Relaxed structures: TiAl(101) on BaF2(111) (fluorite structure)

The metal film is strained to fit the substrate, and the learned potential PET-MAD placed it. DFT then relaxed the substrate's upper half and the film's two nearest planes, with the rest of the film rigid.

The substrate's slab alone (18 Ba and 36 F atoms), relaxed in r2SCAN+rVV10:
54
Lattice="6.5353 3.7731 0 -6.5353 11.3194 0 0 0 29.4656" pbc="T T F"
F 0.006 2.515 5.5
F -2.173 6.288 5.5
F 2.184 6.288 5.5
F -4.351 10.062 5.5
F 0.006 10.062 5.5
F -2.173 13.835 5.5
Ba 0.002 5.03 6.322
Ba 4.359 5.03 6.322
Ba -2.176 8.803 6.322
Ba 2.18 8.803 6.322
Ba -4.355 12.577 6.322
Ba 0.002 12.577 6.322
F -2.172 3.773 7.232
F 2.184 3.773 7.232
F -4.351 7.547 7.232
F 0.006 7.547 7.232
F -6.529 11.32 7.232
F -2.172 11.32 7.232
F 2.18 1.259 8.972
F 0.002 5.032 8.972
F 4.359 5.032 8.972
F -2.177 8.805 8.972
F 2.18 8.805 8.972
F 0.002 12.578 8.972
Ba 0 0 9.886
Ba -2.178 3.773 9.886
Ba 2.178 3.773 9.886
Ba -4.357 7.546 9.886
Ba 0 7.546 9.886
Ba -2.178 11.319 9.886
F 0.114 2.571 10.727
F -2.141 13.717 10.69
F -2.178 6.278 10.809
F 2.146 6.324 10.76
F 0.023 10.044 10.78
F -4.488 10.117 10.973
F 4.997 4.692 12.082
F -4.313 7.521 12.533
F 0.005 7.486 12.516
F -2.151 11.232 12.508
F 2.212 3.801 12.573
F 4.345 7.544 12.612
Ba 2.134 6.292 13.307
Ba -2.032 13.791 13.305
Ba 0.09 2.483 13.361
Ba 0.012 10 13.413
Ba -2.193 6.272 13.458
Ba -4.347 10.082 13.635
F 0.064 12.416 14.102
F -4.165 12.656 14.089
F 0.033 5.025 14.229
F 2.177 8.73 14.246
F 6.452 3.861 14.293
F -2.172 8.776 14.318

The substrate's slab alone (18 Ba and 36 F atoms), relaxed in r2SCAN+rVV10:
54
Lattice="6.5353 3.7731 0 -6.5353 11.3194 0 0 0 29.4656" pbc="T T F"
F 0.006 2.515 5.5
F -2.173 6.288 5.5
F 2.184 6.288 5.5
F -4.351 10.062 5.5
F 0.006 10.062 5.5
F -2.173 13.835 5.5
Ba 0.002 5.03 6.322
Ba 4.359 5.03 6.322
Ba -2.176 8.803 6.322
Ba 2.18 8.803 6.322
Ba -4.355 12.577 6.322
Ba 0.002 12.577 6.322
F -2.172 3.773 7.232
F 2.184 3.773 7.232
F -4.351 7.547 7.232
F 0.006 7.547 7.232
F -6.529 11.32 7.232
F -2.172 11.32 7.232
F 2.18 1.259 8.972
F 0.002 5.032 8.972
F 4.359 5.032 8.972
F -2.177 8.805 8.972
F 2.18 8.805 8.972
F 0.002 12.578 8.972
Ba 0 0 9.886
Ba -2.178 3.773 9.886
Ba 2.178 3.773 9.886
Ba -4.357 7.546 9.886
Ba 0 7.546 9.886
Ba -2.178 11.319 9.886
F 0.004 2.516 10.798
F 4.361 2.516 10.798
F -2.175 6.289 10.798
F 2.182 6.289 10.798
F -4.353 10.063 10.798
F 0.004 10.063 10.798
F -2.173 3.771 12.54
F 2.184 3.771 12.54
F -4.351 7.544 12.54
F 0.005 7.544 12.54
F -6.53 11.317 12.54
F -2.173 11.317 12.54
Ba 0.003 2.513 13.449
Ba -2.176 6.286 13.449
Ba 2.181 6.286 13.449
Ba -4.354 10.059 13.449
Ba 0.003 10.059 13.449
Ba -2.176 13.832 13.449
F 0.005 5.028 14.268
F 4.362 5.028 14.268
F -2.173 8.802 14.268
F 2.184 8.802 14.268
F -4.352 12.575 14.268
F 0.005 12.575 14.268

The strained film alone (28 Al and 28 Ti atoms), relaxed in r2SCAN+rVV10:
56
Lattice="6.5353 3.7731 0 -6.5353 11.3194 0 0 0 29.4656" pbc="T T F"
Al 2.781 3.153 16.376
Al -1.887 4.77 16.376
Al 3.714 5.848 16.376
Al -0.954 7.465 16.376
Al -0.02 10.16 16.376
Al -4.688 11.777 16.376
Al 0.913 12.855 16.376
Ti -0.034 2.619 16.497
Ti 5.567 3.697 16.497
Ti 0.899 5.314 16.497
Ti -3.769 6.931 16.497
Ti 1.833 8.009 16.497
Ti -2.835 9.626 16.497
Ti -1.901 12.321 16.497
Ti 1.44 2.108 18.731
Al 4.241 2.647 18.714
Al -0.427 4.264 18.714
Ti 2.373 4.803 18.731
Al 5.174 5.342 18.714
Ti -2.295 6.42 18.731
Al 0.506 6.959 18.714
Ti 3.307 7.498 18.731
Al -4.162 8.576 18.714
Ti -1.361 9.115 18.731
Al 1.44 9.654 18.714
Ti -6.029 10.732 18.731
Al -3.228 11.271 18.714
Ti -0.428 11.81 18.731
Al 0.147 1.05 21.014
Ti -1.72 3.206 21.014
Al 1.081 3.745 21.014
Ti 3.882 4.284 21.014
Ti -0.786 5.901 21.014
Al 2.015 6.44 21.014
Al -2.654 8.057 21.014
Ti 0.148 8.596 21.014
Al 2.948 9.135 21.014
Ti -4.521 10.213 21.014
Al -1.72 10.752 21.014
Ti 1.081 11.292 21.014
Ti -3.587 12.909 21.014
Al -0.786 13.448 21.014
Ti -0.209 2.683 23.322
Al 2.592 3.222 23.322
Ti 5.393 3.761 23.322
Al -2.076 4.839 23.322
Ti 0.724 5.378 23.322
Al 3.525 5.917 23.322
Ti -3.944 6.995 23.322
Al -1.143 7.534 23.322
Ti 1.658 8.073 23.322
Ti -3.01 9.69 23.322
Al -0.209 10.229 23.322
Al -4.877 11.846 23.322
Ti -2.076 12.385 23.322
Al 0.724 12.924 23.322
